Relaxed structures from a DFT study of Si on Te's site in free-standing monolayer 2H-MoTe2

They can include metastable forms and reference structures, such as a clean host or a free molecule. Learned potentials proposed many of the starting structures, and made any amorphous part.

A slab (Mo36SiTe71, charge +2), relaxed in r2SCAN+rVV10:
108
Lattice="21.2375 0 0 -10.6187 18.3922 0 0 0 20" pbc="T T F"
Te 3.605 2.036 8.138
Te 17.637 2.032 8.138
Te -1.792 5.169 8.134
Te 1.797 5.168 8.138
Te -8.809 17.319 8.136
Te 8.809 17.322 8.14
Te 7.107 2.043 8.23
Te 14.132 2.046 8.234
Te 15.92 5.112 8.245
Te -3.552 8.193 8.232
Te 0.002 8.183 8.248
Te 3.555 8.2 8.23
Te 1.772 11.248 8.244
Te -1.771 11.25 8.243
Te -7.069 14.285 8.234
Te -3.533 14.299 8.243
Te -0.003 14.304 8.248
Te 3.532 14.301 8.244
Te 7.067 14.279 8.235
Te -1.762 17.368 8.245
Te 1.762 17.364 8.243
Te 5.297 17.363 8.239
Te 0.002 2.044 8.263
Te 10.614 2.042 8.252
Te 5.311 5.11 8.262
Te 8.856 5.113 8.258
Te 12.38 5.109 8.253
Te 7.085 8.178 8.257
Te 10.613 8.173 8.257
Te 14.15 8.18 8.256
Te -5.312 11.24 8.251
Te 5.306 11.238 8.252
Te 8.846 11.232 8.256
Te 12.388 11.23 8.256
Te 10.617 14.297 8.251
Te -5.304 17.368 8.252
Mo 1.924 3.152 9.934
Mo 19.311 3.161 9.93
Mo 10.624 18.21 9.932
Mo 3.481 0.032 9.99
Mo 7.093 0.014 10.037
Mo 14.148 0.009 10.034
Mo 17.734 0.021 9.99
Mo 5.31 3.017 10.019
Mo 15.939 3.032 10.013
Mo -3.508 6.135 10.013
Mo -0.001 6.069 9.988
Mo 14.152 6.133 10.046
Mo 3.497 6.156 10.018
Mo -5.307 9.197 10.05
Mo -1.788 9.204 10.033
Mo 1.789 9.2 10.035
Mo -3.542 12.26 10.048
Mo 0.002 12.262 10.047
Mo 3.538 12.266 10.049
Mo 10.618 12.254 10.049
Mo -5.311 15.306 10.036
Mo -1.771 15.328 10.047
Mo 1.766 15.324 10.047
Mo 5.314 15.314 10.035
Mo -8.826 15.35 10.017
Mo 8.82 15.353 10.016
Mo 0.005 18.389 10.049
Mo 8.849 3.066 10.053
Mo 12.381 3.064 10.051
Mo 7.087 6.136 10.05
Mo 10.625 6.136 10.06
Mo 5.312 9.198 10.053
Mo 8.853 9.197 10.061
Mo 12.377 9.188 10.059
Mo -7.079 12.262 10.051
Mo 7.073 12.254 10.053
Si -0.003 2.045 10.919
Te 3.507 2.043 11.817
Te 7.072 2.042 11.846
Te 14.169 2.045 11.835
Te 17.73 2.041 11.812
Te -1.751 5.082 11.816
Te 1.753 5.082 11.815
Te 5.283 5.094 11.8
Te 15.948 5.096 11.805
Te -0.001 8.138 11.789
Te -3.533 8.161 11.836
Te 3.535 8.17 11.845
Te -1.769 11.235 11.844
Te 1.768 11.234 11.844
Te -7.086 14.316 11.839
Te -3.543 14.307 11.846
Te -0.003 14.304 11.847
Te 3.543 14.311 11.844
Te 7.084 14.312 11.838
Te 10.617 14.329 11.807
Te -8.865 17.4 11.819
Te -5.343 17.389 11.79
Te -1.774 17.372 11.845
Te 1.777 17.37 11.845
Te 5.334 17.385 11.798
Te 8.863 17.4 11.813
Te 10.616 2.039 11.852
Te 8.846 5.108 11.854
Te 12.393 5.105 11.854
Te 7.076 8.171 11.856
Te 10.615 8.173 11.866
Te 14.161 8.172 11.85
Te -5.309 11.24 11.851
Te 5.303 11.24 11.854
Te 8.847 11.245 11.855
Te 12.387 11.241 11.853

A slab (Mo36SiTe71, charge +1, net moment 1 μB), relaxed in r2SCAN+rVV10:
108
Lattice="21.2375 0 0 -10.6187 18.3922 0 0 0 20" pbc="T T F"
Te 3.603 2.037 8.149
Te 17.641 2.033 8.15
Te -1.789 5.166 8.147
Te -8.809 17.323 8.147
Te 7.106 2.043 8.23
Te 14.136 2.044 8.234
Te 1.795 5.166 8.15
Te -3.549 8.194 8.233
Te 3.554 8.199 8.231
Te -1.768 11.248 8.242
Te 1.772 11.247 8.243
Te -7.066 14.286 8.231
Te -3.532 14.301 8.243
Te 3.535 14.303 8.244
Te 7.067 14.283 8.233
Te 8.813 17.324 8.151
Te -1.761 17.369 8.243
Te 1.765 17.366 8.243
Te 0.004 2.044 8.278
Te 10.618 2.043 8.26
Te 5.31 5.11 8.266
Te 8.855 5.113 8.252
Te 12.384 5.109 8.251
Te 15.926 5.11 8.26
Te 0.002 8.182 8.256
Te 7.084 8.177 8.251
Te 10.616 8.175 8.263
Te 14.154 8.179 8.251
Te -5.31 11.24 8.26
Te 5.308 11.24 8.26
Te 8.848 11.236 8.251
Te 12.389 11.233 8.252
Te -0.001 14.306 8.256
Te 10.619 14.303 8.264
Te -5.303 17.368 8.259
Te 5.302 17.365 8.254
Mo 1.924 3.152 9.946
Mo 19.316 3.157 9.944
Mo 10.625 18.216 9.946
Mo 3.484 0.033 9.996
Mo 7.1 0.015 10.037
Mo 14.143 0.013 10.037
Mo 17.744 0.026 9.999
Mo 5.315 3.017 10.021
Mo 15.935 3.023 10.021
Mo -3.501 6.147 10.02
Mo 0.002 6.072 9.997
Mo 7.092 6.138 10.047
Mo 14.147 6.138 10.046
Mo 3.499 6.161 10.021
Mo -5.308 9.19 10.049
Mo -1.79 9.207 10.036
Mo 1.793 9.204 10.037
Mo 10.619 12.248 10.047
Mo -3.531 12.264 10.048
Mo 0.002 12.255 10.046
Mo 3.532 12.269 10.048
Mo 14.151 12.267 10.05
Mo -8.81 15.349 10.021
Mo -5.31 15.302 10.037
Mo -1.776 15.332 10.046
Mo 1.775 15.329 10.047
Mo 5.315 15.306 10.038
Mo 8.808 15.351 10.022
Mo 0.005 18.383 10.048
Mo 8.844 3.071 10.05
Mo 12.392 3.067 10.05
Mo 10.623 6.127 10.055
Mo 5.313 9.192 10.05
Mo 8.843 9.202 10.056
Mo 12.39 9.195 10.055
Mo 7.083 12.262 10.051
Si 0 2.044 10.933
Te 3.514 2.043 11.822
Te 7.076 2.042 11.846
Te 10.618 2.041 11.841
Te 14.167 2.044 11.842
Te 17.73 2.041 11.822
Te -1.751 5.085 11.823
Te 1.757 5.086 11.821
Te 5.289 5.097 11.797
Te 15.948 5.098 11.801
Te 0.002 8.144 11.791
Te -3.533 8.167 11.842
Te 3.538 8.173 11.846
Te 10.616 8.175 11.849
Te -5.309 11.241 11.84
Te -1.766 11.237 11.846
Te 1.769 11.236 11.846
Te 5.306 11.241 11.842
Te -7.08 14.313 11.845
Te -3.541 14.308 11.846
Te -0.001 14.305 11.838
Te 3.543 14.31 11.846
Te 7.082 14.309 11.845
Te 10.619 14.329 11.799
Te -8.86 17.397 11.824
Te -5.337 17.388 11.788
Te -1.772 17.372 11.846
Te 1.776 17.37 11.846
Te 5.335 17.384 11.795
Te 8.864 17.397 11.821
Te 8.847 5.11 11.852
Te 12.393 5.106 11.852
Te 7.077 8.172 11.853
Te 14.161 8.173 11.851
Te 8.849 11.245 11.853
Te 12.388 11.242 11.851

A slab (Mo36SiTe71), relaxed in r2SCAN+rVV10:
108
Lattice="21.2375 0 0 -10.6187 18.3922 0 0 0 20" pbc="T T F"
Te 8.811 17.322 8.15
Te 3.598 2.035 8.152
Te 7.103 2.042 8.229
Te 14.135 2.043 8.229
Te 17.641 2.035 8.152
Te 8.852 5.111 8.249
Te 12.386 5.111 8.249
Te -1.79 5.165 8.151
Te 1.791 5.165 8.15
Te -3.55 8.197 8.229
Te 3.55 8.197 8.229
Te 7.082 8.176 8.248
Te 14.156 8.177 8.248
Te -1.77 11.248 8.24
Te 1.769 11.248 8.24
Te 8.848 11.235 8.248
Te 12.389 11.235 8.248
Te -7.065 14.284 8.228
Te -3.534 14.303 8.241
Te 3.533 14.303 8.24
Te 7.064 14.284 8.228
Te -8.812 17.322 8.15
Te -1.764 17.368 8.241
Te 1.764 17.368 8.241
Te 0.001 2.042 8.278
Te 10.619 2.044 8.266
Te 5.309 5.11 8.268
Te 15.929 5.11 8.268
Te 0 8.182 8.259
Te 10.619 8.174 8.271
Te -5.309 11.24 8.265
Te 5.309 11.24 8.265
Te 0 14.307 8.261
Te 10.618 14.303 8.267
Te -5.305 17.368 8.26
Te 5.304 17.368 8.26
Mo 1.918 3.153 9.946
Mo 19.321 3.152 9.946
Mo 10.618 18.217 9.944
Mo 3.486 0.03 9.997
Mo 7.1 0.017 10.036
Mo 14.137 0.017 10.035
Mo 17.751 0.03 9.997
Mo 5.312 3.015 10.02
Mo 15.926 3.015 10.02
Mo 8.837 3.072 10.048
Mo 12.401 3.072 10.048
Mo 0 6.072 9.996
Mo 7.094 6.14 10.045
Mo 14.144 6.14 10.045
Mo -3.495 6.161 10.02
Mo 3.496 6.161 10.02
Mo -1.794 9.209 10.035
Mo 1.794 9.208 10.035
Mo 5.309 9.183 10.047
Mo 15.929 9.184 10.048
Mo 0 12.25 10.044
Mo 10.618 12.242 10.044
Mo -3.526 12.271 10.046
Mo 3.526 12.27 10.046
Mo 7.09 12.268 10.047
Mo 14.147 12.268 10.047
Mo -8.803 15.348 10.019
Mo -5.313 15.301 10.035
Mo -1.782 15.335 10.044
Mo 1.781 15.335 10.044
Mo 5.312 15.3 10.035
Mo 8.802 15.348 10.019
Mo 0 18.377 10.047
Mo 10.619 6.116 10.053
Mo 8.837 9.202 10.052
Mo 12.401 9.203 10.052
Si 0.001 2.04 10.934
Te 3.51 2.043 11.819
Te 7.073 2.042 11.844
Te 10.619 2.042 11.831
Te 14.165 2.042 11.844
Te 17.728 2.042 11.819
Te -1.753 5.086 11.82
Te 1.754 5.086 11.82
Te 5.288 5.098 11.791
Te 15.95 5.098 11.792
Te 0 8.145 11.785
Te -3.534 8.172 11.844
Te 3.534 8.172 11.843
Te 7.076 8.171 11.85
Te 10.619 8.174 11.836
Te -5.308 11.241 11.83
Te -1.768 11.237 11.844
Te 1.767 11.237 11.844
Te 5.307 11.241 11.83
Te 8.85 11.243 11.85
Te 12.387 11.244 11.85
Te -7.08 14.311 11.843
Te -3.543 14.31 11.844
Te 0 14.306 11.827
Te 3.542 14.31 11.844
Te 7.079 14.31 11.843
Te 10.618 14.327 11.791
Te -8.863 17.393 11.819
Te -5.337 17.386 11.785
Te -1.775 17.372 11.844
Te 1.775 17.372 11.844
Te 5.336 17.386 11.785
Te 8.862 17.393 11.819
Te 8.844 5.108 11.85
Te 12.394 5.108 11.85
Te 14.162 8.172 11.85

A slab (Mo36SiTe71, charge -1, net moment 1 μB), relaxed in r2SCAN+rVV10:
108
Lattice="21.2375 0 0 -10.6187 18.3922 0 0 0 20" pbc="T T F"
Te 0.001 2.044 8.151
Te 3.563 2.03 8.194
Te 7.086 2.041 8.249
Te 14.152 2.041 8.25
Te 17.674 2.03 8.195
Te -1.769 5.138 8.195
Te 1.77 5.139 8.195
Te 15.933 5.108 8.25
Te -3.54 8.183 8.249
Te 0 8.193 8.239
Te 3.541 8.183 8.25
Te -7.073 14.3 8.248
Te 7.071 14.299 8.25
Te -8.824 17.355 8.193
Te -5.295 17.362 8.24
Te 5.294 17.361 8.239
Te 8.823 17.356 8.194
Te 10.619 2.043 8.264
Te 5.306 5.107 8.25
Te 8.849 5.108 8.262
Te 12.389 5.107 8.262
Te 7.078 8.174 8.262
Te 10.619 8.174 8.268
Te 14.16 8.175 8.261
Te -5.309 11.241 8.264
Te -1.77 11.247 8.255
Te 1.77 11.247 8.256
Te 5.308 11.239 8.264
Te 8.847 11.239 8.261
Te 12.389 11.24 8.261
Te -3.535 14.303 8.255
Te 0 14.307 8.261
Te 3.534 14.302 8.255
Te 10.618 14.308 8.25
Te -1.765 17.369 8.255
Te 1.765 17.368 8.256
Mo 0 0 9.95
Mo 3.539 0 10.007
Mo 7.083 -0.002 10.043
Mo 14.156 -0.001 10.043
Mo 17.695 0 10.008
Mo -1.769 3.064 9.952
Mo 1.77 3.066 9.952
Mo 5.299 3.051 10.027
Mo 15.939 3.052 10.027
Mo -3.523 6.131 10.027
Mo 0.001 6.134 10.008
Mo 3.522 6.13 10.028
Mo -1.77 9.202 10.043
Mo 1.77 9.202 10.043
Mo 10.618 12.264 10.05
Mo -8.841 15.342 10.026
Mo -5.307 15.323 10.043
Mo 5.304 15.324 10.043
Mo 8.84 15.342 10.027
Mo 8.845 3.063 10.054
Mo 12.394 3.063 10.054
Mo 7.076 6.129 10.05
Mo 10.619 6.126 10.058
Mo 14.163 6.129 10.05
Mo -5.305 9.194 10.053
Mo 5.306 9.193 10.054
Mo 8.846 9.198 10.058
Mo 12.392 9.197 10.058
Mo -7.081 12.266 10.053
Mo -3.536 12.265 10.054
Mo 0 12.263 10.053
Mo 3.536 12.264 10.054
Mo 7.079 12.264 10.054
Mo -1.771 15.328 10.053
Mo 1.77 15.327 10.053
Mo 0 18.388 10.054
Si 0.001 2.042 11.345
Te 3.476 2.042 11.798
Te 7.057 2.041 11.837
Te 10.619 2.043 11.845
Te 14.181 2.042 11.837
Te 17.761 2.042 11.798
Te -1.736 5.057 11.797
Te 1.737 5.057 11.798
Te 5.285 5.095 11.822
Te 8.841 5.106 11.848
Te 12.397 5.106 11.848
Te 15.954 5.096 11.823
Te -3.527 8.158 11.837
Te 0 8.157 11.823
Te 3.527 8.158 11.837
Te 7.073 8.169 11.848
Te 10.619 8.174 11.849
Te 14.166 8.17 11.848
Te -5.309 11.241 11.845
Te -1.769 11.236 11.845
Te 1.768 11.236 11.845
Te 5.308 11.24 11.846
Te 8.85 11.247 11.848
Te 12.387 11.247 11.848
Te -7.089 14.324 11.837
Te -3.544 14.31 11.845
Te -0.001 14.307 11.845
Te 3.543 14.309 11.846
Te 7.087 14.324 11.836
Te 10.618 14.333 11.822
Te -8.88 17.426 11.797
Te -5.328 17.38 11.821
Te -1.775 17.373 11.845
Te 1.775 17.372 11.845
Te 5.327 17.379 11.823
Te 8.879 17.426 11.796

A slab (Mo36SiTe71, charge -1, net moment 1 μB), relaxed in r2SCAN+rVV10:
108
Lattice="21.2375 0 0 -10.6187 18.3922 0 0 0 20" pbc="T T F"
Te 1.801 5.212 8.14
Te 8.765 17.287 8.133
Te 3.6 2.031 8.191
Te 14.14 2.038 8.25
Te 17.658 2.024 8.175
Te -1.774 5.151 8.174
Te 3.551 8.223 8.239
Te 7.04 14.268 8.239
Te -8.808 17.334 8.198
Te -5.274 17.351 8.247
Te 0.046 2.014 8.312
Te 7.098 2.043 8.26
Te 10.622 2.044 8.286
Te 5.303 5.125 8.282
Te 8.853 5.11 8.272
Te 12.391 5.108 8.273
Te 15.941 5.101 8.289
Te -3.545 8.191 8.25
Te -0.001 8.191 8.277
Te 7.082 8.18 8.27
Te 10.622 8.173 8.291
Te 14.16 8.173 8.272
Te -5.31 11.237 8.285
Te -1.772 11.248 8.26
Te 5.299 11.244 8.277
Te 8.845 11.235 8.27
Te 12.389 11.238 8.272
Te 1.762 11.255 8.257
Te -7.072 14.291 8.258
Te -3.533 14.298 8.266
Te -0.004 14.305 8.277
Te 3.52 14.301 8.257
Te 10.601 14.306 8.283
Te -1.76 17.367 8.264
Te 1.759 17.366 8.26
Te 5.291 17.36 8.277
Mo 17.742 0.007 10.01
Mo 5.314 3.043 10.038
Mo 15.935 3.005 10.037
Mo 19.353 3.131 9.959
Mo 1.939 3.248 9.964
Mo 0.014 6.084 10.011
Mo -3.484 6.153 10.037
Mo 3.499 6.2 10.033
Mo -8.826 15.337 10.038
Mo 8.765 15.328 10.032
Mo 10.526 18.151 9.961
Mo -7.044 18.384 10.013
Mo 14.13 0.011 10.054
Mo 8.846 3.07 10.068
Mo 12.405 3.067 10.068
Mo 7.091 6.142 10.062
Mo 10.622 6.117 10.073
Mo 14.153 6.134 10.065
Mo -1.794 9.213 10.054
Mo 1.794 9.222 10.051
Mo 5.306 9.199 10.064
Mo 8.841 9.202 10.071
Mo 12.402 9.201 10.073
Mo 15.933 9.181 10.068
Mo 10.613 12.247 10.062
Mo -3.527 12.263 10.067
Mo -0.005 12.254 10.063
Mo 3.519 12.272 10.063
Mo 7.074 12.26 10.064
Mo 14.152 12.264 10.068
Mo -5.302 15.316 10.055
Mo -1.774 15.329 10.065
Mo 1.772 15.331 10.063
Mo 5.296 15.29 10.051
Mo -3.524 18.388 10.055
Mo 0.004 18.378 10.067
Si 0.073 1.998 10.915
Te 3.508 2.033 11.816
Te 17.752 2.028 11.826
Te -1.731 5.067 11.827
Te 5.28 5.114 11.809
Te 15.964 5.087 11.808
Te 0.002 8.151 11.8
Te 10.599 14.331 11.808
Te -8.858 17.414 11.807
Te -5.311 17.372 11.834
Te 5.327 17.378 11.8
Te 7.066 2.042 11.852
Te 10.622 2.042 11.852
Te 14.173 2.037 11.861
Te 1.771 5.132 11.855
Te 8.843 5.108 11.866
Te 12.399 5.105 11.867
Te -3.528 8.164 11.86
Te 3.536 8.195 11.863
Te 7.074 8.175 11.863
Te 10.62 8.174 11.856
Te 14.166 8.167 11.867
Te -5.308 11.238 11.852
Te -1.769 11.236 11.864
Te 1.762 11.242 11.862
Te 5.298 11.244 11.852
Te 8.845 11.244 11.863
Te 12.385 11.247 11.865
Te -7.088 14.32 11.853
Te -3.542 14.306 11.859
Te -0.002 14.305 11.851
Te 3.532 14.307 11.862
Te 7.057 14.296 11.862
Te -1.771 17.37 11.861
Te 1.772 17.369 11.864
Te 8.822 17.354 11.859

A slab (Mo36SiTe71, charge -1, net moment 1 μB), relaxed in HSE06:
108
Lattice="21.0747 0 0 -10.5374 18.2512 0 0 0 20" pbc="T T F"
Te 0 2.028 8.158
Te 3.54 2.013 8.196
Te 17.535 2.014 8.196
Te -1.758 5.1 8.197
Te 1.757 5.101 8.197
Te 0 8.129 8.247
Te -8.754 17.22 8.195
Te -5.253 17.228 8.247
Te 5.253 17.229 8.246
Te 8.754 17.221 8.196
Te 7.033 2.024 8.256
Te 10.537 2.026 8.272
Te 14.042 2.024 8.256
Te 5.266 5.068 8.257
Te 8.782 5.068 8.269
Te 12.294 5.068 8.27
Te 15.809 5.068 8.257
Te -3.514 8.121 8.256
Te 3.513 8.121 8.256
Te 7.024 8.112 8.27
Te 10.537 8.112 8.277
Te 14.051 8.112 8.27
Te -5.268 11.154 8.272
Te -1.756 11.16 8.263
Te 1.756 11.16 8.263
Te 5.267 11.154 8.272
Te 8.78 11.154 8.269
Te 12.295 11.154 8.27
Te -7.017 14.19 8.255
Te -3.506 14.192 8.263
Te 0 14.195 8.269
Te 3.506 14.192 8.263
Te 7.017 14.19 8.255
Te 10.538 14.199 8.257
Te -1.75 17.234 8.263
Te 1.751 17.234 8.263
Mo 1.761 3.044 9.945
Mo 19.314 3.044 9.945
Mo 10.538 18.246 9.944
Mo 3.511 0.001 10.004
Mo 14.045 -0.002 10.043
Mo 17.563 0.001 10.004
Mo 5.259 3.026 10.025
Mo 15.815 3.026 10.026
Mo -3.495 6.084 10.026
Mo 0 6.082 10.005
Mo 3.495 6.083 10.025
Mo 7.022 6.082 10.05
Mo -1.757 9.13 10.043
Mo 1.757 9.13 10.043
Mo 10.537 12.171 10.05
Mo -8.772 15.225 10.025
Mo -5.265 15.206 10.043
Mo 5.264 15.206 10.042
Mo 8.772 15.225 10.025
Mo -3.508 18.249 10.042
Mo 8.777 3.04 10.054
Mo 12.298 3.04 10.054
Mo 10.537 6.079 10.059
Mo 14.053 6.082 10.05
Mo -5.265 9.123 10.054
Mo 5.265 9.123 10.054
Mo 8.778 9.128 10.059
Mo 12.297 9.128 10.059
Mo -7.026 12.172 10.054
Mo -3.508 12.17 10.055
Mo 0 12.167 10.054
Mo 3.508 12.17 10.054
Mo 7.025 12.172 10.053
Mo -1.756 15.21 10.054
Mo 1.756 15.209 10.054
Mo 0 18.246 10.054
Si 0 2.026 11.343
Te 3.449 2.026 11.788
Te 7.003 2.026 11.829
Te 10.537 2.026 11.838
Te 14.072 2.026 11.829
Te 17.626 2.026 11.788
Te -1.723 5.015 11.788
Te 1.724 5.015 11.788
Te 5.243 5.055 11.813
Te 8.773 5.066 11.841
Te 12.302 5.066 11.841
Te 15.832 5.055 11.813
Te -3.5 8.094 11.829
Te 0 8.09 11.813
Te 3.5 8.094 11.829
Te 7.018 8.106 11.841
Te 10.537 8.112 11.842
Te 14.057 8.106 11.841
Te -1.755 11.148 11.839
Te 1.755 11.148 11.839
Te -5.268 11.154 11.838
Te 5.268 11.154 11.838
Te 8.782 11.162 11.841
Te 12.292 11.162 11.841
Te -7.034 14.216 11.829
Te -3.516 14.2 11.839
Te 0 14.195 11.839
Te 3.516 14.199 11.839
Te 7.034 14.216 11.828
Te 10.537 14.225 11.812
Te -5.288 17.248 11.812
Te -1.762 17.239 11.839
Te 1.762 17.239 11.838
Te 5.288 17.248 11.812
Te -8.812 17.293 11.787
Te 8.812 17.293 11.787

A slab (Mo36SiTe71, charge -1, net moment 1 μB), relaxed in HSE06:
108
Lattice="21.0747 0 0 -10.5374 18.2512 0 0 0 20" pbc="T T F"
Te 1.79 5.187 8.138
Te 8.693 17.147 8.135
Te 3.573 2.014 8.208
Te 17.523 2.009 8.182
Te -1.759 5.113 8.182
Te 3.527 8.166 8.247
Te 6.984 14.155 8.246
Te -8.738 17.194 8.209
Te -5.223 17.211 8.249
Te 0.051 1.998 8.324
Te 7.046 2.026 8.267
Te 10.543 2.028 8.298
Te 14.032 2.022 8.257
Te 5.262 5.087 8.297
Te 8.786 5.07 8.282
Te 12.298 5.069 8.281
Te 15.822 5.061 8.306
Te -3.516 8.13 8.258
Te 0 8.13 8.293
Te 7.03 8.117 8.278
Te 10.542 8.109 8.303
Te 14.053 8.109 8.281
Te -5.266 11.149 8.298
Te 8.779 11.146 8.277
Te -1.757 11.163 8.268
Te 1.75 11.171 8.265
Te 5.26 11.158 8.29
Te 12.296 11.15 8.282
Te -7.013 14.178 8.266
Te -3.503 14.186 8.275
Te -0.002 14.196 8.289
Te 3.494 14.191 8.265
Te 10.519 14.193 8.296
Te -1.743 17.234 8.274
Te 1.747 17.233 8.268
Te 5.251 17.228 8.292
Mo 17.614 0.01 10.012
Mo 5.281 3.017 10.041
Mo 15.813 2.973 10.04
Mo 19.201 3.11 9.959
Mo 1.923 3.252 9.965
Mo 0.017 6.033 10.013
Mo -3.449 6.112 10.041
Mo 3.47 6.163 10.035
Mo -8.753 15.212 10.041
Mo 8.691 15.207 10.035
Mo 10.434 18 9.963
Mo -6.973 18.225 10.013
Mo 14.017 0.013 10.057
Mo 8.778 3.045 10.071
Mo 12.315 3.046 10.071
Mo 7.04 6.099 10.065
Mo 10.543 6.067 10.076
Mo 14.042 6.088 10.068
Mo -1.784 9.147 10.057
Mo 5.269 9.126 10.066
Mo 8.772 9.132 10.073
Mo 12.311 9.13 10.075
Mo 15.813 9.105 10.071
Mo 1.786 9.157 10.054
Mo 10.531 12.148 10.065
Mo -3.496 12.169 10.07
Mo -0.003 12.158 10.066
Mo 3.49 12.18 10.066
Mo 7.024 12.166 10.066
Mo 14.045 12.17 10.071
Mo -5.258 15.195 10.057
Mo -1.761 15.212 10.067
Mo 1.763 15.216 10.066
Mo 5.256 15.168 10.053
Mo -3.494 18.248 10.057
Mo 0.007 18.236 10.07
Si 0.079 1.98 10.916
Te 3.479 2.014 11.801
Te 7.013 2.025 11.85
Te 10.543 2.027 11.845
Te 17.619 2.012 11.822
Te -1.715 5.028 11.823
Te 15.846 5.047 11.797
Te 5.239 5.076 11.801
Te 0.003 8.089 11.79
Te 10.541 8.11 11.849
Te -5.265 11.15 11.845
Te 5.26 11.159 11.844
Te -7.029 14.207 11.85
Te -0.001 14.196 11.845
Te 10.517 14.219 11.8
Te -5.262 17.234 11.836
Te 5.289 17.246 11.789
Te -8.787 17.275 11.798
Te 14.065 2.021 11.859
Te 1.762 5.105 11.86
Te 8.776 5.068 11.861
Te 12.305 5.066 11.865
Te -3.499 8.102 11.859
Te 3.512 8.138 11.861
Te 7.022 8.113 11.861
Te 14.059 8.104 11.865
Te -1.753 11.151 11.862
Te 1.75 11.158 11.86
Te 8.779 11.156 11.861
Te 12.292 11.16 11.861
Te -3.513 14.195 11.855
Te 3.505 14.198 11.86
Te 7.001 14.183 11.86
Te -1.756 17.238 11.856
Te 1.759 17.236 11.862
Te 8.751 17.214 11.86

A slab (Mo36SiTe71, charge -2), relaxed in r2SCAN+rVV10:
108
Lattice="21.2375 0 0 -10.6187 18.3922 0 0 0 20" pbc="T T F"
Te 0.002 2.044 8.104
Te 3.543 2.034 8.254
Te 7.083 2.036 8.293
Te 10.62 2.038 8.305
Te 14.157 2.036 8.295
Te 17.695 2.035 8.253
Te -1.763 5.115 8.256
Te 1.765 5.119 8.25
Te 5.306 5.107 8.28
Te 8.848 5.104 8.308
Te 12.392 5.104 8.309
Te 15.934 5.107 8.282
Te -3.532 8.181 8.294
Te 0.001 8.187 8.275
Te 3.534 8.181 8.294
Te 7.074 8.177 8.308
Te 10.62 8.175 8.311
Te 14.166 8.176 8.308
Te -5.303 11.243 8.305
Te -1.766 11.246 8.303
Te 1.769 11.247 8.303
Te 5.306 11.244 8.305
Te 8.846 11.245 8.309
Te 12.394 11.245 8.309
Te -7.068 14.308 8.294
Te -3.532 14.305 8.304
Te 0.001 14.306 8.304
Te 3.534 14.306 8.304
Te 7.071 14.309 8.294
Te 10.62 14.311 8.282
Te -8.839 17.371 8.253
Te -5.297 17.365 8.276
Te -1.764 17.366 8.303
Te 1.768 17.366 8.304
Te 5.3 17.365 8.277
Te 8.842 17.374 8.255
Mo 0.004 0.098 9.993
Mo -1.685 3.013 9.993
Mo 1.688 3.022 9.99
Mo 5.305 3.066 10.067
Mo 8.848 3.055 10.095
Mo 12.392 3.056 10.096
Mo 15.934 3.065 10.068
Mo -3.536 6.129 10.068
Mo 0.004 6.141 10.05
Mo 3.537 6.126 10.066
Mo 7.07 6.125 10.089
Mo 10.62 6.129 10.1
Mo 14.17 6.126 10.091
Mo -5.298 9.201 10.096
Mo -1.759 9.199 10.087
Mo 1.761 9.2 10.086
Mo 5.3 9.201 10.095
Mo 8.848 9.198 10.1
Mo 12.393 9.198 10.1
Mo -7.069 12.27 10.096
Mo -3.534 12.265 10.099
Mo 0.002 12.267 10.099
Mo 3.537 12.265 10.099
Mo 7.072 12.27 10.096
Mo 10.62 12.274 10.09
Mo -8.849 15.331 10.068
Mo -5.302 15.335 10.087
Mo -1.764 15.325 10.099
Mo 1.767 15.325 10.1
Mo 5.304 15.335 10.087
Mo 8.852 15.331 10.067
Mo -7.072 18.387 10.051
Mo -3.541 18.384 10.087
Mo 0.001 18.388 10.099
Mo 3.543 18.384 10.087
Mo 7.072 18.39 10.051
Si 0.004 2.046 11.59
Te 3.452 2.053 11.824
Te 17.787 2.053 11.828
Te -1.731 5.028 11.824
Te 1.734 5.03 11.826
Te -8.9 17.443 11.827
Te 8.902 17.443 11.826
Te 7.051 2.04 11.876
Te 10.619 2.041 11.891
Te 14.187 2.04 11.877
Te 5.282 5.093 11.87
Te 8.839 5.103 11.885
Te 12.4 5.103 11.885
Te 15.958 5.093 11.871
Te 0.001 8.147 11.873
Te -3.52 8.153 11.877
Te 3.522 8.152 11.875
Te 7.069 8.169 11.884
Te 10.62 8.175 11.892
Te 14.171 8.169 11.885
Te -5.304 11.242 11.891
Te -1.766 11.233 11.888
Te 1.769 11.233 11.888
Te 5.308 11.242 11.891
Te 8.85 11.253 11.885
Te 12.39 11.253 11.885
Te -7.088 14.333 11.877
Te -3.543 14.312 11.888
Te 0.001 14.306 11.896
Te 3.546 14.312 11.888
Te 7.091 14.333 11.877
Te 10.62 14.339 11.871
Te -5.333 17.386 11.873
Te -1.776 17.372 11.888
Te 1.778 17.372 11.889
Te 5.336 17.386 11.874
